Relaxed structures: I4/mcm TiSb2(112) on Im-3m Cr(111)

2 cells of TiSb2(112) on 7 of Cr(111), with [3-1-1] along [2-31]; the film is strained by +1.2% and −0.3% in the plane and −0.1% along its normal. The learned potential PET-MAD placed the film on the substrate, for up to three pairs of terminations. DFT then relaxed up to 6 Å on each side of the interface, with the rest of the substrate held and the rest of the film rigid, and the same atoms of each slab alone.

The interface (98 Cr, 40 Sb and 20 Ti atoms), relaxed in r2SCAN+rVV10:
158
Lattice="-2.0865 10.8418 0 -8.346 -7.2279 0 0 0 38.4" pbc="T T F"
Cr -8.346 -2.409 7.433
Cr -4.173 -2.409 7.433
Cr -6.259 1.205 7.433
Cr -2.086 1.205 7.433
Cr -8.346 4.819 7.433
Cr -4.173 4.819 7.433
Cr -2.086 8.432 7.433
Cr -6.259 -3.614 8.285
Cr -8.346 0 8.285
Cr -4.173 0 8.285
Cr 0 0 8.285
Cr -6.259 3.614 8.285
Cr -2.086 3.614 8.285
Cr -4.173 7.228 8.285
Cr -8.346 -4.819 9.137
Cr -6.26 -1.205 9.137
Cr -2.086 -1.205 9.137
Cr -8.346 2.409 9.137
Cr -4.173 2.409 9.137
Cr -6.259 6.023 9.137
Cr -2.087 6.023 9.137
Cr -8.346 -2.409 9.989
Cr -4.173 -2.409 9.989
Cr -6.259 1.205 9.989
Cr -2.086 1.205 9.989
Cr -8.346 4.819 9.989
Cr -4.173 4.819 9.989
Cr -2.086 8.432 9.989
Cr -6.259 -3.614 10.841
Cr -8.346 0 10.841
Cr -4.173 0 10.841
Cr 0 0 10.841
Cr -6.259 3.614 10.841
Cr -2.086 3.614 10.841
Cr -4.173 7.228 10.841
Cr -8.346 -4.819 11.692
Cr -6.26 -1.205 11.692
Cr -2.086 -1.205 11.692
Cr -8.346 2.409 11.692
Cr -4.173 2.409 11.692
Cr -6.259 6.023 11.692
Cr -2.087 6.023 11.692
Cr -8.346 -2.409 12.544
Cr -4.173 -2.409 12.544
Cr -6.259 1.205 12.544
Cr -2.086 1.205 12.544
Cr -8.346 4.819 12.544
Cr -4.173 4.819 12.544
Cr -2.086 8.432 12.544
Cr -6.259 -3.616 13.393
Cr -8.343 0 13.395
Cr -4.172 -0.002 13.388
Cr -10.428 3.612 13.391
Cr -6.257 3.615 13.395
Cr -2.085 3.614 13.393
Cr -4.174 7.225 13.392
Cr -8.343 -4.821 14.24
Cr -6.261 -1.205 14.245
Cr -2.084 -1.21 14.234
Cr -8.339 2.409 14.247
Cr -4.168 2.41 14.24
Cr -6.262 6.022 14.246
Cr -2.083 6.022 14.242
Cr -8.343 -2.41 15.096
Cr -4.182 -2.415 15.095
Cr -6.253 1.207 15.09
Cr -2.079 1.199 15.089
Cr -8.339 4.813 15.101
Cr -4.168 4.82 15.102
Cr -2.08 8.427 15.085
Cr -6.267 -3.619 15.946
Cr -4.172 -0.006 15.924
Cr -10.42 3.6 15.931
Cr -2.069 3.607 15.949
Cr -4.184 7.217 15.939
Cr -8.33 0.009 15.959
Cr -6.249 3.62 15.952
Cr -8.333 -4.839 16.746
Cr -2.087 -1.221 16.719
Cr -4.154 2.418 16.742
Cr -2.065 6.027 16.736
Cr -6.271 -1.196 16.772
Cr -8.327 2.395 16.777
Cr -6.27 6.021 16.776
Cr -2.091 8.405 17.636
Cr -8.325 -2.371 17.683
Cr -4.186 -2.418 17.674
Cr -6.25 1.218 17.652
Cr -2.068 1.187 17.664
Cr -8.328 4.804 17.695
Cr -4.162 4.821 17.715
Cr -4.207 -0.003 18.341
Cr -6.335 -3.599 18.418
Cr -10.397 3.486 18.367
Cr -6.228 3.624 18.432
Cr -1.992 3.579 18.445
Cr -4.232 7.253 18.414
Cr -8.262 0.061 18.515
Sb -8.259 -5.131 19.546
Sb -2.132 -1.077 19.499
Sb -4.083 2.356 19.53
Sb -2.083 6.065 19.457
Sb -6.061 -1.285 19.68
Sb -8.333 2.587 19.738
Sb -6.427 6.097 19.651
Ti -6.159 1.276 20.838
Ti -2.158 8.356 20.918
Ti -7.623 -3.087 21.158
Ti -4.23 5.883 21.207
Sb -2.204 3.825 21.449
Sb -8.269 -0.354 21.889
Sb -2.766 -2.311 22.04
Sb -5.398 3.64 22.563
Sb -8.286 -5.403 22.808
Sb -4.947 0.059 23.296
Sb -5.889 -2.707 23.368
Ti -2.057 0.022 23.527
Ti -7.324 1.782 23.533
Sb -2.802 6.368 23.505
Sb -1.831 9.166 23.546
Ti -8.848 -2.661 23.608
Ti -5.766 6.339 23.578
Sb -2.834 2.78 24.242
Sb -7.958 4.569 24.17
Sb -2.825 -2.245 25.225
Sb -8.041 -0.438 25.225
Sb -7.972 -3.996 25.965
Ti -5.057 -4.007 25.97
Ti -3.495 0.515 25.969
Sb -0.581 0.503 25.972
Ti -8.711 2.322 25.969
Sb -5.798 2.31 25.972
Sb -4.842 5.039 25.965
Ti -1.927 5.028 25.97
Sb -5.709 -1.247 26.714
Sb -2.579 7.788 26.714
Sb -2.663 2.757 27.706
Sb -7.879 4.563 27.706
Ti -6.467 -3.485 28.419
Ti -4.92 0.983 28.42
Ti -10.137 2.79 28.42
Ti -3.338 5.55 28.419
Sb -8.796 -1.705 28.453
Sb -2.639 -0.789 28.458
Sb -7.855 1.018 28.458
Sb -5.666 7.329 28.453
Sb -8.626 -5.296 29.158
Sb -5.497 3.738 29.158
Sb -5.966 -1.161 30.293
Sb -2.837 7.874 30.293
Ti -7.824 -3.111 30.703
Ti -0.999 -0.284 30.702
Ti -6.215 1.523 30.702
Ti -4.694 5.924 30.703
Sb -5.546 -4.747 31.021
Sb -3.406 1.41 31.022
Sb -8.622 3.217 31.022
Sb -2.417 4.288 31.021

The strained slab of I4/mcm TiSb2(112) alone (40 Sb and 20 Ti atoms), relaxed in r2SCAN+rVV10:
60
Lattice="-2.0865 10.8418 0 -8.346 -7.2279 0 0 0 25.6" pbc="T T F"
Sb -8.419 -5.389 7.242
Sb -5.289 3.646 7.241
Sb -5.693 -1.274 7.734
Sb -2.563 7.761 7.734
Sb -2.971 1.278 8.511
Sb -8.187 3.085 8.511
Sb -2.002 4.072 8.51
Sb -7.218 5.879 8.51
Ti -7.52 -3.195 8.607
Ti -0.724 -0.441 8.606
Ti -5.94 1.366 8.606
Ti -4.39 5.84 8.607
Sb -2.999 -2.207 9.072
Sb -8.215 -0.4 9.072
Sb -8.257 -5.445 10.312
Sb -5.127 3.59 10.312
Ti -8.86 -2.681 11.022
Sb -5.94 -2.716 10.991
Sb -4.996 0.013 10.99
Ti -2.095 -0.015 11.022
Ti -7.311 1.792 11.022
Sb -2.81 6.319 10.991
Ti -5.73 6.354 11.022
Sb -1.866 9.048 10.99
Sb -2.728 2.759 11.788
Sb -7.944 4.566 11.788
Sb -2.802 -2.273 12.711
Sb -8.018 -0.466 12.711
Sb -7.948 -4.023 13.452
Ti -5.034 -4.034 13.457
Ti -3.472 0.488 13.456
Sb -0.558 0.475 13.458
Ti -8.688 2.295 13.456
Sb -5.774 2.282 13.458
Sb -4.819 5.012 13.452
Ti -1.904 5.001 13.457
Sb -5.685 -1.275 14.2
Sb -2.556 7.76 14.2
Sb -2.639 2.729 15.192
Sb -7.856 4.536 15.192
Ti -6.444 -3.512 15.905
Sb -8.773 -1.733 15.94
Sb -2.616 -0.817 15.945
Sb -7.832 0.99 15.945
Ti -4.897 0.955 15.906
Ti -10.114 2.762 15.906
Ti -3.314 5.522 15.905
Sb -5.643 7.302 15.94
Sb -8.603 -5.324 16.644
Sb -5.473 3.711 16.644
Sb -5.943 -1.189 17.779
Sb -2.813 7.846 17.779
Ti -7.801 -3.138 18.19
Ti -0.976 -0.311 18.189
Ti -6.192 1.496 18.189
Ti -4.671 5.897 18.19
Sb -5.523 -4.774 18.508
Sb -3.382 1.383 18.508
Sb -8.599 3.19 18.508
Sb -2.393 4.261 18.508

The interface (98 Cr, 40 Sb and 20 Ti atoms), relaxed in r2SCAN+rVV10:
158
Lattice="-2.0865 10.8418 0 -8.346 -7.2279 0 0 0 38.4" pbc="T T F"
Cr -8.346 -2.409 7.344
Cr -4.173 -2.409 7.344
Cr -6.259 1.205 7.344
Cr -2.086 1.205 7.344
Cr -8.346 4.819 7.344
Cr -4.173 4.819 7.344
Cr -2.086 8.432 7.344
Cr -6.259 -3.614 8.196
Cr -8.346 0 8.196
Cr -4.173 0 8.196
Cr 0 0 8.196
Cr -6.259 3.614 8.196
Cr -2.086 3.614 8.196
Cr -4.173 7.228 8.196
Cr -8.346 -4.819 9.047
Cr -6.26 -1.205 9.047
Cr -2.086 -1.205 9.047
Cr -8.346 2.409 9.047
Cr -4.173 2.409 9.047
Cr -6.259 6.023 9.047
Cr -2.087 6.023 9.047
Cr -8.346 -2.409 9.899
Cr -4.173 -2.409 9.899
Cr -6.259 1.205 9.899
Cr -2.086 1.205 9.899
Cr -8.346 4.819 9.899
Cr -4.173 4.819 9.899
Cr -2.086 8.432 9.899
Cr -6.259 -3.614 10.751
Cr -8.346 0 10.751
Cr -4.173 0 10.751
Cr 0 0 10.751
Cr -6.259 3.614 10.751
Cr -2.086 3.614 10.751
Cr -4.173 7.228 10.751
Cr -8.346 -4.819 11.603
Cr -6.26 -1.205 11.603
Cr -2.086 -1.205 11.603
Cr -8.346 2.409 11.603
Cr -4.173 2.409 11.603
Cr -6.259 6.023 11.603
Cr -2.087 6.023 11.603
Cr -8.346 -2.409 12.455
Cr -4.173 -2.409 12.455
Cr -6.259 1.205 12.455
Cr -2.086 1.205 12.455
Cr -8.346 4.819 12.455
Cr -4.173 4.819 12.455
Cr -2.086 8.432 12.455
Cr -6.259 -3.606 13.307
Cr -8.346 0.002 13.305
Cr -4.175 0 13.312
Cr -10.429 3.614 13.306
Cr -6.258 3.611 13.297
Cr -2.084 3.608 13.3
Cr -4.176 7.231 13.297
Cr -6.265 6.031 14.145
Cr -2.088 6.02 14.147
Cr -8.338 -4.819 14.168
Cr -6.261 -1.193 14.175
Cr -2.085 -1.202 14.16
Cr -8.343 2.41 14.159
Cr -4.174 2.397 14.161
Cr -8.338 -2.403 15.016
Cr -4.178 -2.389 15.025
Cr -6.265 1.201 15.026
Cr -2.081 1.187 15.011
Cr -8.338 4.826 14.995
Cr -4.179 4.813 14.994
Cr -2.091 8.436 15.002
Cr -6.258 3.608 15.834
Cr -2.086 3.586 15.822
Cr -4.178 7.231 15.837
Cr -6.264 -3.578 15.872
Cr -8.359 0.017 15.86
Cr -4.174 0.004 15.901
Cr -10.405 3.607 15.875
Cr -6.259 6.05 16.625
Cr -2.095 6.009 16.635
Cr -8.322 -4.839 16.715
Cr -2.075 -1.206 16.69
Cr -8.353 2.417 16.721
Cr -4.191 2.385 16.707
Cr -6.247 -1.172 16.784
Cr -8.313 4.858 17.535
Cr -8.358 -2.396 17.565
Cr -2.044 1.14 17.563
Cr -6.279 1.196 17.614
Cr -4.169 4.805 17.566
Cr -2.117 8.437 17.582
Cr -4.17 -2.377 17.656
Cr -2.142 3.476 18.183
Cr -8.429 -0.01 18.321
Cr -6.239 3.642 18.264
Cr -4.093 7.174 18.326
Cr -6.404 -3.549 18.421
Cr -4.138 0.163 18.504
Cr -10.284 3.615 18.479
Sb -6.337 6.168 19.349
Sb -1.986 5.647 19.444
Sb -2.138 -1.257 19.546
Ti -6.033 -1.14 19.601
Sb -1.018 1.974 20.03
Ti -3.662 3.353 20.346
Ti -8.682 5.082 20.385
Ti -2.103 8.106 20.494
Sb -7.694 0.731 20.681
Sb -6.516 3.282 20.776
Sb -7.312 -3.054 21.019
Sb -4.284 6.279 21.367
Sb -4.329 0.847 21.588
Sb -9.685 3.01 22.098
Ti -8.141 -5.114 22.844
Ti -6.572 -0.699 22.819
Sb -2.089 3.829 22.817
Sb -4.26 -2.435 22.867
Sb -9.535 -0.631 22.901
Ti -4.983 3.848 22.946
Sb -7.32 5.686 22.933
Ti -3.488 8.418 22.936
Sb -2.083 0.31 23.484
Sb -7.279 2.118 23.708
Sb -7.332 -2.924 24.571
Sb -4.216 6.123 24.641
Ti -2.784 -1.967 25.329
Ti -8.001 -0.16 25.329
Sb -5.087 -0.173 25.332
Ti -1.217 2.546 25.33
Sb -4.131 2.557 25.325
Sb -9.347 4.364 25.325
Ti -6.433 4.353 25.33
Sb -1.957 8.862 25.332
Sb -5 -3.729 26.083
Sb -1.87 5.306 26.083
Sb -1.971 0.28 27.085
Sb -7.187 2.087 27.085
Sb -8.069 -4.203 27.768
Sb -7.125 -1.463 27.775
Ti -4.201 -1.497 27.778
Ti -9.418 0.31 27.778
Ti -2.621 3.058 27.777
Sb -4.939 4.832 27.768
Ti -7.837 4.865 27.777
Sb -3.995 7.572 27.775
Sb -4.825 1.269 28.567
Sb -10.041 3.076 28.567
Sb -4.844 -3.785 29.669
Sb -1.714 5.249 29.669
Ti -7.18 -5.528 30.105
Ti -5.596 -0.967 30.107
Ti -4.05 3.507 30.105
Ti -2.466 8.067 30.107
Sb -2.759 -1.008 30.38
Sb -7.975 0.799 30.38
Sb -1.804 1.783 30.381
Sb -7.021 3.59 30.381
Sb -7.322 -2.924 31.029
Sb -4.192 6.111 31.029

The strained slab of I4/mcm TiSb2(112) alone (40 Sb and 20 Ti atoms), relaxed in r2SCAN+rVV10:
60
Lattice="-2.0865 10.8418 0 -8.346 -7.2279 0 0 0 25.6" pbc="T T F"
Sb -4.974 -3.627 7.114
Sb -1.844 5.407 7.114
Sb -2.134 -1.097 7.691
Sb -7.35 0.711 7.691
Sb -1.181 1.663 7.696
Sb -6.398 3.471 7.696
Ti -6.744 -5.606 8.007
Ti -5.139 -0.978 8.007
Ti -3.614 3.428 8.007
Ti -2.009 8.057 8.007
Sb -7.466 -2.764 8.464
Sb -4.336 6.271 8.463
Sb -4.375 1.224 9.557
Sb -9.591 3.031 9.557
Ti -8.153 -5.031 10.341
Ti -6.604 -0.558 10.341
Ti -5.023 4.004 10.341
Ti -3.474 8.477 10.341
Sb -4.295 -2.34 10.382
Sb -9.511 -0.533 10.382
Sb -2.106 3.974 10.38
Sb -7.322 5.781 10.38
Sb -2.049 0.419 11.079
Sb -7.266 2.226 11.079
Sb -7.321 -2.813 12.055
Sb -4.192 6.222 12.055
Ti -2.767 -1.86 12.796
Ti -7.983 -0.053 12.796
Sb -5.07 -0.065 12.798
Sb -4.114 2.664 12.792
Ti -1.199 2.653 12.797
Sb -9.33 4.471 12.792
Ti -6.416 4.46 12.797
Sb -1.94 8.97 12.798
Sb -4.983 -3.622 13.55
Sb -1.853 5.413 13.55
Sb -1.954 0.388 14.552
Sb -7.17 2.195 14.552
Sb -8.052 -4.095 15.235
Sb -7.107 -1.355 15.242
Ti -4.184 -1.39 15.244
Ti -9.4 0.417 15.244
Ti -2.603 3.166 15.244
Sb -4.922 4.94 15.235
Ti -7.82 4.972 15.244
Sb -3.978 7.68 15.242
Sb -4.808 1.377 16.034
Sb -10.024 3.184 16.034
Sb -4.826 -3.678 17.135
Sb -1.697 5.357 17.135
Ti -7.163 -5.421 17.571
Ti -5.578 -0.86 17.573
Ti -4.033 3.614 17.571
Ti -2.449 8.175 17.573
Sb -2.742 -0.9 17.846
Sb -7.958 0.907 17.846
Sb -1.787 1.89 17.848
Sb -7.003 3.697 17.848
Sb -7.304 -2.817 18.496
Sb -4.175 6.218 18.496

The strained slab of I4/mcm TiSb2(112) alone (40 Sb and 20 Ti atoms), relaxed in r2SCAN+rVV10:
60
Lattice="-2.0865 10.8418 0 -8.346 -7.2279 0 0 0 25.6" pbc="T T F"
Sb -6.381 -3.931 6.546
Sb -2.208 -0.318 6.546
Ti -8.552 -5.751 6.904
Ti -4.379 -2.137 6.905
Sb -6.795 -1.04 7.256
Sb -2.622 2.574 7.256
Sb -9.025 3.217 8.231
Sb -4.852 6.831 8.231
Ti -8.424 0.463 9.091
Sb -5.77 1.698 9.084
Ti -4.252 4.077 9.091
Sb -1.597 5.312 9.084
Sb -8.091 -4.141 9.238
Ti -5.386 -2.999 9.201
Sb -3.918 -0.527 9.238
Ti -1.213 0.614 9.201
Sb -6.994 4.934 9.65
Sb -2.821 8.548 9.65
Sb -6.853 -1.215 10.882
Sb -2.68 2.399 10.882
Sb -7.868 -6.573 11.573
Ti -6.397 -4.059 11.592
Sb -3.695 -2.959 11.573
Ti -9.559 -0.395 11.593
Ti -2.224 -0.445 11.592
Sb -8.047 2.096 11.553
Ti -5.386 3.219 11.593
Sb -3.874 5.71 11.553
Sb -9.114 -3.205 12.34
Sb -4.941 0.409 12.34
Sb -6.877 5.031 13.301
Sb -2.704 8.645 13.301
Ti -7.524 -4.975 14.038
Sb -6.04 -2.473 14.016
Ti -3.351 -1.361 14.038
Sb -1.867 1.14 14.016
Ti -6.462 2.185 14.046
Ti -2.289 5.799 14.046
Sb -7.957 -0.315 14.076
Sb -3.784 3.298 14.076
Sb -9.15 3.026 14.755
Sb -4.977 6.64 14.755
Sb -9.024 -3.136 15.973
Sb -4.851 0.478 15.973
Sb -5.864 -4.927 16.41
Ti -4.409 -2.414 16.402
Sb -1.691 -1.313 16.41
Ti -0.236 1.2 16.402
Ti -7.628 1.278 16.511
Sb -6.102 3.688 16.55
Ti -3.454 4.892 16.511
Sb -1.929 7.302 16.55
Sb -6.988 -1.406 17.39
Sb -2.815 2.208 17.39
Sb -9.245 2.813 18.306
Sb -5.072 6.427 18.306
Ti -5.384 -3.278 18.678
Ti -1.211 0.336 18.678
Sb -7.479 -5.141 19.059
Sb -3.306 -1.527 19.059
